Relaxed structures from a DFT study of interstitial Ni at the P core of the 30° Shockley partial in GaP (F-43m)

They can include metastable forms and reference structures, such as a clean host or a free molecule. Learned potentials proposed many of the starting structures, and made any amorphous part.

The defect in the dipole's cell (Ga288NiP288), relaxed in r2SCAN:
577
Lattice="20.6184 -18.908 0.9328 19.5518 18.908 -0.8187 0 0 15.4207" pbc="T T T"
P 12.016 9.049 -0.343
Ga 27.622 9.822 -0.276
P 16.534 5.896 -0.174
Ga 25.441 6.667 -0.198
P 18.74 9.032 -0.157
P 25.411 9.024 -0.203
Ga 14.262 9.826 -0.223
Ga 20.968 9.812 -0.152
P 14.287 12.191 -0.199
P 21.069 2.741 -0.066
Ga 16.598 3.54 -0.109
Ga 23.286 3.527 -0.092
P 23.222 5.885 -0.146
Ga 18.766 6.673 -0.143
P 20.969 12.173 -0.119
Ga 16.529 12.97 -0.128
Ga 23.19 12.954 -0.148
P 23.212 15.315 -0.077
Ga 21.178 0.383 0.045
P 16.594 15.332 -0.045
Ga 18.835 16.132 -0.021
P 12.465 -0.441 0.138
Ga 14.622 0.397 0.052
Ga 25.827 -2.746 0.23
Ga 12.489 -2.808 0.276
P 28.169 -6.666 0.389
Ga 10.314 -6.058 0.448
P 30.427 -3.447 0.388
Ga 30.409 -5.832 0.481
P 10.341 -3.742 0.45
P 8.071 -6.746 0.571
Ga 5.863 -2.794 0.683
Ga 32.695 -2.701 0.825
P 5.902 -0.415 0.847
Ga 3.759 0.43 0.944
P 39.643 -0.407 1.06
Ga 37.439 0.397 1.117
P 32.87 -0.355 1.225
P 4.059 2.779 1.165
Ga 6.327 3.554 1.235
P 6.385 5.914 1.327
Ga 33.166 3.602 1.44
P 33.201 5.952 1.475
Ga 8.64 6.668 1.504
P 9.212 -0.603 1.625
P 10.986 2.699 1.631
P 30.954 2.884 1.607
Ga 28.761 6.722 1.608
P 28.746 9.067 1.628
Ga 10.895 9.863 1.56
Ga 13.214 3.532 1.736
P 13.162 5.894 1.66
P 26.56 5.897 1.721
Ga 15.401 6.678 1.739
P 15.386 9.04 1.717
Ga 24.301 9.806 1.733
P 17.723 2.746 1.842
P 24.406 2.744 1.839
Ga 19.948 3.529 1.85
Ga 26.616 3.535 1.775
P 19.884 5.887 1.792
Ga 22.109 6.668 1.782
P 22.08 9.026 1.771
Ga 17.622 9.82 1.768
P 17.637 12.181 1.802
P 24.296 12.163 1.761
Ga 19.867 12.967 1.819
P 28.887 -0.392 1.882
Ga 24.534 0.386 1.936
P 19.917 15.329 1.899
Ga 22.143 16.127 1.878
P 15.647 -0.4 2.032
P 22.321 -0.404 1.973
Ga 11.303 0.373 1.995
Ga 17.859 0.392 1.991
P 18.012 -16.142 2.121
Ga 20.233 -15.342 2.092
P 20.231 -3.543 2.107
Ga 15.775 -2.758 2.132
Ga 22.456 -2.76 2.11
P 20.296 -12.98 2.167
Ga 15.863 -12.182 2.221
Ga 22.524 -12.185 2.184
P 15.867 -9.826 2.244
P 22.548 -9.826 2.207
Ga 18.087 -9.043 2.203
Ga 24.785 -9.048 2.249
P 18.065 -6.685 2.187
P 24.777 -6.686 2.222
Ga 20.288 -5.901 2.172
P 13.57 -3.562 2.219
P 26.973 -3.534 2.199
Ga 29.206 -2.709 2.239
Ga 30.941 0.626 2.239
Ga 13.611 -5.922 2.261
Ga 27.014 -5.895 2.29
Ga 9.19 -2.892 2.307
P 29.28 -9.86 2.394
Ga 11.419 -9.077 2.369
P 11.404 -6.727 2.395
P 31.533 -6.665 2.443
Ga 6.957 -5.965 2.509
P 6.974 -3.611 2.558
Ga 33.786 -5.91 2.651
P 33.839 -3.548 2.733
Ga 7.214 0.388 2.651
Ga 36.103 -2.777 2.823
P 2.727 -0.41 2.863
Ga 0.531 0.405 2.919
P 36.335 -0.418 3.024
Ga 34.144 0.363 3.122
P 7.498 2.711 3.144
P 34.249 2.754 3.325
Ga 32.098 6.72 3.423
Ga 9.779 3.448 3.483
Ga 29.888 3.692 3.547
P 9.774 5.838 3.462
P 29.86 6.015 3.537
P 12.015 9.044 3.513
Ga 12.013 6.665 3.563
P 25.418 9.032 3.649
Ga 14.257 9.828 3.633
Ga 27.634 9.824 3.572
P 14.35 2.742 3.705
P 27.728 2.755 3.696
Ga 16.588 3.529 3.75
P 16.527 5.889 3.682
P 23.229 5.887 3.707
Ga 18.761 6.67 3.712
Ga 25.448 6.675 3.653
P 18.74 9.031 3.697
Ga 20.969 9.814 3.703
P 14.277 12.195 3.659
P 20.979 12.177 3.734
Ga 16.519 12.97 3.732
Ga 23.205 12.962 3.705
Ga 27.802 0.372 3.825
P 21.074 2.743 3.786
Ga 23.289 3.528 3.761
P 16.573 15.331 3.82
P 23.257 15.328 3.772
Ga 18.81 16.129 3.838
P 19.001 -0.402 3.91
P 25.604 -0.405 3.903
Ga 14.475 0.391 3.931
Ga 21.208 0.386 3.891
P 21.332 -16.136 4.014
Ga 23.57 -15.337 4.031
Ga 19.112 -2.759 4.026
P 12.232 -0.418 4.037
Ga 16.903 -15.347 4.065
P 16.961 -12.983 4.133
P 23.64 -12.976 4.111
Ga 19.182 -12.193 4.102
P 19.198 -9.831 4.129
Ga 21.423 -9.042 4.129
P 21.408 -6.683 4.11
Ga 16.952 -5.906 4.116
Ga 23.641 -5.905 4.134
P 16.899 -3.548 4.056
P 23.586 -3.547 4.061
Ga 12.439 -2.773 4.135
Ga 25.816 -2.755 4.093
Ga 25.882 -12.194 4.176
P 25.915 -9.828 4.191
Ga 14.758 -9.051 4.184
P 14.737 -6.697 4.174
P 28.172 -6.664 4.244
P 30.441 -3.444 4.238
P 12.546 -9.845 4.265
Ga 28.16 -9.042 4.295
Ga 10.262 -5.908 4.311
Ga 30.413 -5.831 4.333
P 10.223 -3.517 4.322
P 8.064 -6.731 4.418
Ga 5.935 -2.794 4.533
Ga 32.732 -2.733 4.667
P 6.185 -0.424 4.654
Ga 3.94 0.395 4.746
Ga 31.01 0.622 4.722
P 39.569 -0.409 4.927
Ga 37.372 0.399 4.998
P 4.088 2.76 5.006
P 33.062 -0.413 5.072
Ga 6.345 3.533 5.067
P 6.394 5.9 5.168
Ga 33.186 3.608 5.276
P 33.208 5.956 5.332
P 30.99 2.868 5.425
Ga 8.644 6.665 5.351
Ga 10.894 9.863 5.414
P 10.942 2.674 5.509
P 13.149 5.876 5.52
Ga 28.755 6.731 5.488
P 28.743 9.074 5.491
Ga 13.193 3.508 5.6
Ga 26.607 3.54 5.611
P 19.885 5.885 5.645
P 26.556 5.901 5.576
Ga 15.393 6.668 5.594
Ga 22.11 6.664 5.634
P 15.381 9.032 5.57
P 22.077 9.022 5.625
Ga 17.619 9.813 5.622
Ga 24.299 9.797 5.587
P 24.29 12.151 5.619
P 29.065 -0.342 5.727
P 17.728 2.746 5.693
P 24.398 2.745 5.695
Ga 19.951 3.528 5.703
P 17.636 12.175 5.653
Ga 19.867 12.962 5.669
P 19.918 15.325 5.742
Ga 22.146 16.117 5.716
P 15.67 -0.405 5.83
P 22.299 -0.406 5.844
Ga 17.874 0.391 5.812
Ga 24.502 0.386 5.817
Ga 20.221 -15.341 5.949
P 17.996 -16.141 5.98
P 20.291 -12.979 6.022
Ga 22.519 -12.182 6.033
P 18.064 -6.684 6.048
Ga 20.286 -5.901 6.032
P 13.574 -3.567 6.043
P 20.227 -3.543 5.969
Ga 15.778 -2.763 5.972
Ga 22.451 -2.761 5.969
Ga 11.176 0.364 6.038
Ga 15.869 -12.179 6.077
P 15.868 -9.823 6.105
P 22.548 -9.822 6.059
Ga 18.088 -9.042 6.062
Ga 24.786 -9.041 6.105
P 24.784 -6.678 6.076
Ga 13.616 -5.926 6.102
Ga 27.024 -5.882 6.144
P 26.995 -3.517 6.051
Ga 29.234 -2.677 6.087
P 29.281 -9.863 6.246
Ga 11.419 -9.081 6.193
P 11.407 -6.733 6.189
P 31.53 -6.664 6.3
Ga 6.953 -5.99 6.369
P 6.955 -3.647 6.439
Ga 9.157 -2.896 6.368
Ga 33.781 -5.908 6.516
P 33.826 -3.545 6.613
P 2.74 -0.416 6.618
Ga 36.087 -2.766 6.692
Ga 0.547 0.402 6.718
Ga 7.085 0.42 6.709
P 36.271 -0.402 6.926
P 9.157 -0.601 7.042
Ga 34.06 0.42 7.048
P 7.461 2.744 7.024
P 34.238 2.785 7.192
P 9.766 5.85 7.32
Ga 32.089 6.725 7.278
Ga 9.76 3.467 7.354
Ga 29.894 3.589 7.382
P 29.874 5.947 7.384
Ga 12.01 6.669 7.419
P 12.015 9.047 7.367
Ga 27.622 9.819 7.431
P 27.71 2.771 7.541
P 16.533 5.895 7.536
Ga 25.44 6.666 7.512
P 25.411 9.023 7.507
Ga 14.26 9.824 7.487
P 14.285 12.19 7.512
Ga 27.879 0.419 7.619
P 14.372 2.742 7.557
P 21.069 2.74 7.644
Ga 16.598 3.539 7.601
Ga 23.286 3.526 7.618
P 23.222 5.884 7.564
Ga 18.764 6.671 7.566
P 18.737 9.028 7.553
Ga 20.965 9.806 7.557
P 20.964 12.164 7.589
Ga 23.186 12.937 7.559
Ga 16.528 12.969 7.583
P 23.203 15.29 7.624
P 25.665 -0.393 7.73
P 16.591 15.33 7.665
Ga 18.833 16.13 7.69
P 12.469 -0.44 7.849
P 18.962 -0.4 7.774
Ga 14.625 0.396 7.763
Ga 21.178 0.383 7.756
P 21.341 -16.139 7.856
Ga 16.904 -15.345 7.929
Ga 23.576 -15.328 7.864
P 16.882 -3.543 7.915
P 23.595 -3.542 7.913
Ga 19.099 -2.756 7.883
Ga 25.827 -2.746 7.94
P 16.962 -12.981 7.992
P 23.642 -12.97 7.952
Ga 19.183 -12.193 7.96
Ga 25.889 -12.203 8.021
P 19.201 -9.831 7.985
P 25.916 -9.834 8.042
Ga 14.747 -9.049 8.04
Ga 21.428 -9.045 7.985
P 14.721 -6.69 8.033
P 21.415 -6.684 7.965
Ga 16.94 -5.903 7.974
Ga 23.646 -5.901 7.988
Ga 12.491 -2.808 7.987
P 12.526 -9.826 8.122
Ga 28.159 -9.045 8.148
P 28.168 -6.667 8.099
P 30.427 -3.448 8.098
Ga 10.315 -6.062 8.159
Ga 30.408 -5.833 8.191
P 10.344 -3.745 8.164
P 8.071 -6.749 8.274
Ga 5.852 -2.827 8.37
Ga 32.695 -2.701 8.536
P 5.887 -0.468 8.518
Ga 3.731 0.445 8.564
P 39.65 -0.409 8.774
Ga 37.445 0.393 8.83
P 32.871 -0.356 8.938
P 4.059 2.779 8.857
Ga 6.33 3.55 8.941
P 6.385 5.912 9.033
Ga 33.166 3.602 9.151
P 33.201 5.952 9.187
Ga 8.641 6.67 9.213
P 9.217 -0.614 9.306
P 10.986 2.701 9.343
P 30.955 2.884 9.318
Ga 28.76 6.724 9.319
P 28.744 9.07 9.34
Ga 10.896 9.864 9.269
Ga 13.215 3.531 9.445
P 13.162 5.893 9.37
P 26.56 5.898 9.432
Ga 15.401 6.677 9.449
P 15.385 9.039 9.427
Ga 24.3 9.802 9.444
P 24.405 2.745 9.549
Ga 26.615 3.536 9.486
P 19.883 5.886 9.502
Ga 22.108 6.666 9.493
P 22.078 9.024 9.481
Ga 17.621 9.816 9.478
P 17.634 12.177 9.512
P 24.294 12.158 9.471
Ga 19.864 12.958 9.528
P 28.888 -0.392 9.592
Ga 24.534 0.386 9.647
P 17.722 2.746 9.552
Ga 19.947 3.528 9.56
P 19.91 15.318 9.608
Ga 22.136 16.106 9.574
P 15.646 -0.4 9.745
P 22.321 -0.404 9.684
Ga 11.302 0.375 9.704
Ga 17.858 0.391 9.703
P 18.015 -16.144 9.832
Ga 20.237 -15.344 9.799
P 20.231 -3.543 9.818
Ga 15.774 -2.758 9.844
Ga 22.456 -2.76 9.82
P 20.298 -12.983 9.877
Ga 15.863 -12.182 9.932
Ga 22.528 -12.194 9.889
P 22.55 -9.832 9.915
Ga 18.087 -9.043 9.914
P 18.065 -6.685 9.898
P 24.777 -6.687 9.931
Ga 20.288 -5.901 9.883
P 13.568 -3.561 9.932
P 26.973 -3.535 9.909
Ga 29.206 -2.709 9.949
P 15.867 -9.826 9.955
Ga 24.785 -9.049 9.958
Ga 13.609 -5.921 9.973
Ga 27.014 -5.895 10
Ga 9.177 -2.901 10.016
Ga 30.942 0.626 9.951
P 29.28 -9.859 10.103
Ga 11.418 -9.077 10.08
P 11.402 -6.726 10.108
P 31.534 -6.664 10.153
Ga 6.958 -5.977 10.214
P 6.968 -3.631 10.252
Ga 33.787 -5.91 10.362
P 33.84 -3.548 10.444
Ga 7.342 0.433 10.37
Ga 36.105 -2.777 10.535
P 2.749 -0.443 10.536
Ni 5.039 -0.219 10.639
Ga 0.556 0.417 10.626
P 36.341 -0.418 10.738
Ga 34.148 0.362 10.835
P 7.526 2.749 10.856
P 34.251 2.753 11.036
Ga 32.097 6.72 11.134
Ga 9.795 3.475 11.197
P 9.785 5.857 11.173
P 29.859 6.016 11.248
P 12.019 9.052 11.224
Ga 29.887 3.693 11.257
Ga 12.021 6.676 11.274
Ga 14.261 9.832 11.344
Ga 27.633 9.828 11.285
P 14.349 2.743 11.416
P 27.728 2.755 11.406
P 16.527 5.889 11.393
P 23.229 5.887 11.418
Ga 18.761 6.67 11.423
Ga 25.447 6.676 11.365
P 18.74 9.03 11.408
P 25.417 9.034 11.362
Ga 20.97 9.814 11.413
P 14.28 12.199 11.37
P 20.981 12.176 11.444
Ga 16.523 12.972 11.443
Ga 23.207 12.964 11.416
Ga 27.802 0.372 11.536
P 21.074 2.743 11.497
Ga 16.587 3.529 11.46
Ga 23.289 3.528 11.471
P 16.578 15.333 11.531
P 23.261 15.329 11.476
Ga 18.817 16.129 11.548
P 19.001 -0.402 11.621
P 25.605 -0.405 11.614
Ga 14.469 0.391 11.643
Ga 21.208 0.386 11.602
P 21.344 -16.131 11.723
Ga 23.583 -15.343 11.737
Ga 19.112 -2.759 11.737
Ga 16.907 -15.349 11.776
P 16.963 -12.984 11.844
P 23.645 -12.979 11.819
Ga 19.184 -12.194 11.811
P 19.199 -9.832 11.839
Ga 21.426 -9.046 11.838
P 21.409 -6.686 11.82
Ga 16.951 -5.906 11.827
Ga 23.642 -5.906 11.844
P 16.898 -3.548 11.767
P 23.586 -3.548 11.771
Ga 12.432 -2.771 11.846
Ga 25.817 -2.755 11.803
P 12.224 -0.416 11.75
Ga 25.885 -12.192 11.883
P 25.916 -9.827 11.9
Ga 14.758 -9.051 11.894
P 14.736 -6.696 11.885
P 30.442 -3.443 11.948
P 12.546 -9.845 11.976
Ga 28.161 -9.04 12.005
P 28.172 -6.663 11.953
Ga 10.257 -5.902 12.024
Ga 30.414 -5.83 12.043
P 10.213 -3.51 12.035
P 8.06 -6.727 12.134
Ga 5.95 -2.815 12.232
Ga 32.733 -2.732 12.378
P 6.354 -0.479 12.359
Ga 31.01 0.622 12.432
P 39.595 -0.408 12.636
Ga 3.922 0.455 12.561
Ga 37.389 0.398 12.708
P 4.093 2.802 12.744
P 33.062 -0.412 12.782
Ga 6.359 3.547 12.782
P 6.399 5.912 12.878
Ga 33.187 3.608 12.986
P 33.209 5.955 13.042
P 30.991 2.868 13.134
Ga 8.649 6.674 13.063
Ga 10.897 9.868 13.125
P 10.944 2.679 13.221
P 13.152 5.879 13.23
Ga 28.755 6.732 13.199
P 28.742 9.076 13.203
Ga 13.194 3.51 13.312
Ga 26.607 3.54 13.322
P 26.555 5.901 13.287
Ga 15.394 6.67 13.305
Ga 22.11 6.665 13.345
P 15.384 9.034 13.281
P 22.078 9.023 13.337
Ga 17.622 9.815 13.332
Ga 24.299 9.801 13.3
P 24.289 12.156 13.333
P 29.065 -0.342 13.437
P 17.727 2.747 13.403
P 24.398 2.745 13.405
Ga 19.951 3.528 13.413
P 19.885 5.886 13.356
P 17.64 12.177 13.363
Ga 19.871 12.965 13.379
Ga 22.157 16.117 13.42
P 15.667 -0.405 13.54
Ga 17.873 0.391 13.523
Ga 24.503 0.386 13.527
P 19.926 15.328 13.453
P 22.299 -0.406 13.554
P 18.002 -16.141 13.69
Ga 20.227 -15.34 13.661
P 20.294 -12.979 13.732
Ga 22.524 -12.186 13.744
Ga 20.287 -5.902 13.741
P 20.228 -3.544 13.679
Ga 15.775 -2.763 13.682
Ga 22.451 -2.762 13.679
Ga 15.869 -12.18 13.786
P 15.869 -9.824 13.815
P 22.55 -9.825 13.769
Ga 18.088 -9.043 13.772
Ga 24.787 -9.042 13.816
P 18.064 -6.684 13.758
P 24.785 -6.678 13.786
Ga 13.614 -5.925 13.812
P 13.571 -3.566 13.752
P 26.995 -3.517 13.761
Ga 29.234 -2.677 13.797
Ga 11.161 0.365 13.754
Ga 11.418 -9.08 13.903
P 11.405 -6.731 13.899
Ga 27.024 -5.882 13.854
P 29.283 -9.856 13.958
P 31.532 -6.661 14.01
Ga 6.952 -5.985 14.091
Ga 9.145 -2.881 14.083
Ga 33.783 -5.906 14.227
P 6.947 -3.642 14.167
P 33.828 -3.543 14.323
Ga 36.09 -2.765 14.402
P 2.759 -0.414 14.383
Ga 0.558 0.408 14.437
Ga 7.069 0.444 14.433
P 36.275 -0.401 14.631
P 7.465 2.761 14.738
P 9.14 -0.588 14.781
Ga 34.062 0.421 14.755
P 34.239 2.785 14.901
P 9.768 5.855 15.031
Ga 32.089 6.725 14.987
Ga 9.764 3.473 15.066
Ga 29.894 3.588 15.091
P 29.875 5.947 15.093
Ga 12.012 6.672 15.129
Ga 27.879 0.418 15.329
P 14.373 2.743 15.268
P 27.71 2.771 15.251
P 25.665 -0.394 15.44
P 18.962 -0.4 15.484
P 21.345 -16.134 15.571
Ga 16.905 -15.345 15.637
Ga 23.576 -15.314 15.598
P 16.881 -3.543 15.623
P 23.596 -3.542 15.624
Ga 19.099 -2.757 15.592
P 16.963 -12.981 15.701
P 23.642 -12.961 15.674
Ga 19.184 -12.193 15.669
Ga 25.891 -12.2 15.734
P 19.202 -9.831 15.695
Ga 14.747 -9.049 15.75
Ga 21.429 -9.045 15.695
P 14.722 -6.69 15.742
P 21.415 -6.685 15.674
Ga 16.94 -5.903 15.683
Ga 23.647 -5.901 15.698
P 12.527 -9.826 15.831
P 25.918 -9.832 15.754
Ga 28.16 -9.043 15.86
